Relaxed structures: P63/mmc Ti(0001) on P63/mmc NiSb(0001)

7 cells of Ti(0001) on 4 of NiSb(0001), with [41-50] along [11-20]; the film is strained by +1.0% and +1.0% in the plane and −0.5% along its normal. The learned potential PET-MAD placed the film on the substrate, for up to three pairs of terminations. DFT then relaxed up to 6 Å on each side of the interface, with the rest of the substrate held and the rest of the film rigid, and the same atoms of each slab alone.

The interface (Ni20Sb20Ti35), relaxed in r2SCAN+rVV10:
75
Lattice="7.8296 0 0 -3.9148 6.7807 0 0 0 35.84" pbc="T T F"
Sb 1.958 1.128 6.942
Sb 5.873 1.128 6.942
Sb 0 4.518 6.942
Sb 3.915 4.518 6.942
Ni -1.956 3.389 8.159
Ni 1.959 3.389 8.159
Ni -3.913 6.779 8.159
Ni 0.002 6.779 8.159
Sb 0.002 2.261 9.353
Sb 3.917 2.261 9.353
Sb -1.955 5.651 9.353
Sb 1.96 5.651 9.353
Ni 1.956 3.389 10.7
Ni 5.871 3.389 10.7
Ni -0.001 6.779 10.7
Ni 3.913 6.779 10.7
Sb 1.957 1.13 11.945
Sb 5.872 1.13 11.945
Sb 0 4.52 11.945
Sb 3.915 4.52 11.945
Ni 0 0 13.221
Ni 3.915 0 13.221
Ni -1.957 3.39 13.221
Ni 1.957 3.39 13.221
Sb 0.003 2.262 14.487
Sb 3.926 2.266 14.49
Sb -1.982 5.638 14.488
Sb 1.999 5.64 14.487
Ni 0.018 6.708 15.688
Ni 0.005 0.02 15.832
Ni 2.002 3.41 15.753
Ni 5.845 3.395 15.769
Sb 5.788 1.047 17.038
Sb 2.057 1.105 16.965
Sb -0.002 4.512 17.169
Sb 3.926 4.637 17.283
Ni 0.027 1.789 18.137
Ni 3.894 0.017 18.288
Ni 1.952 3.341 18.266
Ni 5.868 3.34 18.274
Ti 3.851 6.706 19.641
Ti 2.452 1.216 19.82
Ti -1.537 5.168 19.778
Ti 1.298 5.515 19.753
Ti 5.503 1.645 19.871
Ti 3.581 3.801 19.966
Ti 0.215 3.028 20.149
Ti 4.306 0.68 22.139
Ti -0.664 1.465 22.146
Ti 5.19 3.564 22.117
Ti 2.768 5.516 22.086
Ti -2.374 6.524 22.087
Ti 2.22 2.66 22.183
Ti -0.088 4.677 22.228
Ti 7.758 0.04 24.417
Ti 2.724 1.009 24.417
Ti 5.521 1.978 24.417
Ti 0.487 2.946 24.417
Ti 3.284 3.915 24.417
Ti -1.75 4.883 24.417
Ti 1.047 5.852 24.417
Ti 4.405 0.685 26.761
Ti -0.628 1.653 26.761
Ti 2.168 2.622 26.761
Ti 4.964 3.591 26.761
Ti -0.069 4.559 26.761
Ti 2.727 5.528 26.761
Ti -2.306 6.497 26.761
Ti 7.76 0.035 28.919
Ti 2.727 1.004 28.919
Ti 5.523 1.972 28.919
Ti 0.49 2.941 28.919
Ti 3.286 3.91 28.919
Ti -1.747 4.878 28.919
Ti 1.049 5.847 28.919

The strained slab of P63/mmc Ti(0001) alone (Ti35), relaxed in r2SCAN+rVV10:
35
Lattice="7.8296 0 0 -3.9148 6.7807 0 0 0 22.4" pbc="T T F"
Ti 7.77 0.052 6.72
Ti 2.738 1.022 6.719
Ti 5.535 1.988 6.72
Ti 0.499 2.956 6.721
Ti 3.295 3.928 6.72
Ti -1.736 4.897 6.722
Ti 1.062 5.864 6.721
Ti 4.414 0.697 8.857
Ti -0.619 1.665 8.859
Ti 2.179 2.636 8.858
Ti 4.974 3.603 8.856
Ti -0.058 4.572 8.858
Ti 2.739 5.541 8.859
Ti -2.296 6.512 8.857
Ti 7.775 0.052 11.2
Ti 2.741 1.021 11.2
Ti 5.538 1.99 11.2
Ti 0.504 2.958 11.2
Ti 3.301 3.927 11.2
Ti -1.733 4.896 11.2
Ti 1.064 5.864 11.2
Ti 4.422 0.697 13.544
Ti -0.611 1.665 13.544
Ti 2.185 2.634 13.544
Ti 4.982 3.603 13.544
Ti -0.052 4.571 13.544
Ti 2.745 5.54 13.544
Ti -2.289 6.509 13.544
Ti 7.778 0.047 15.703
Ti 2.744 1.016 15.703
Ti 5.541 1.984 15.703
Ti 0.507 2.953 15.703
Ti 3.304 3.922 15.703
Ti -1.73 4.89 15.703
Ti 1.067 5.859 15.703

The interface (Ni20Sb20Ti35), relaxed in r2SCAN+rVV10:
75
Lattice="7.8296 0 0 -3.9148 6.7807 0 0 0 35.84" pbc="T T F"
Ni 1.954 3.386 6.724
Ni 5.869 3.386 6.724
Ni -0.003 6.776 6.724
Ni 3.912 6.776 6.724
Sb 1.955 1.127 7.676
Sb 5.869 1.127 7.676
Sb -0.003 4.518 7.676
Sb 3.912 4.518 7.676
Ni 0.002 0 9.136
Ni 3.916 0 9.136
Ni -1.956 3.39 9.136
Ni 1.959 3.39 9.136
Sb 0.002 2.261 10.355
Sb 3.917 2.261 10.355
Sb -1.956 5.651 10.355
Sb 1.959 5.651 10.355
Ni 0 0 11.632
Ni 3.915 0 11.632
Ni -1.957 3.39 11.632
Ni 1.957 3.39 11.632
Sb 1.957 1.13 12.908
Sb 5.872 1.13 12.908
Sb 0 4.52 12.908
Sb 3.915 4.52 12.908
Ni 0.002 0 14.195
Ni -1.945 3.389 14.165
Ni 1.957 3.397 14.165
Ni -0.002 6.771 14.165
Sb 3.92 2.258 15.406
Sb 0.002 2.258 15.462
Sb 1.966 5.644 15.461
Sb -1.952 5.654 15.462
Ni -1.94 3.414 16.718
Ni 1.933 3.388 16.72
Ni 0.017 6.758 16.719
Ni -3.913 6.777 16.807
Sb 2 1.137 17.93
Sb 5.844 1.168 17.929
Sb 3.899 4.472 17.928
Sb -0.004 4.53 18.101
Ti 4.212 0.549 19.983
Ti 2.293 2.845 19.995
Ti 5.251 3.366 19.986
Ti -0.344 1.602 20.151
Ti 2.692 5.671 20.151
Ti -2.344 6.269 20.152
Ti 0.009 4.514 20.692
Ti 2.794 0.923 22.274
Ti 5.634 1.941 22.272
Ti 3.334 3.898 22.273
Ti 0.63 2.757 22.498
Ti -1.826 4.849 22.497
Ti 1.216 5.935 22.5
Ti -3.911 6.774 22.452
Ti 4.48 0.638 24.701
Ti -0.553 1.607 24.701
Ti 2.243 2.576 24.701
Ti 5.04 3.544 24.701
Ti 0.006 4.513 24.701
Ti 2.803 5.482 24.701
Ti -2.231 6.45 24.701
Ti 2.803 0.958 27.046
Ti 5.599 1.927 27.046
Ti 0.566 2.895 27.046
Ti 3.362 3.864 27.046
Ti -1.671 4.833 27.046
Ti 1.125 5.801 27.046
Ti -3.908 6.77 27.046
Ti 4.477 0.634 29.204
Ti -0.556 1.602 29.204
Ti 2.24 2.571 29.204
Ti 5.037 3.54 29.204
Ti 0.003 4.508 29.204
Ti 2.8 5.477 29.204
Ti -2.234 6.446 29.204
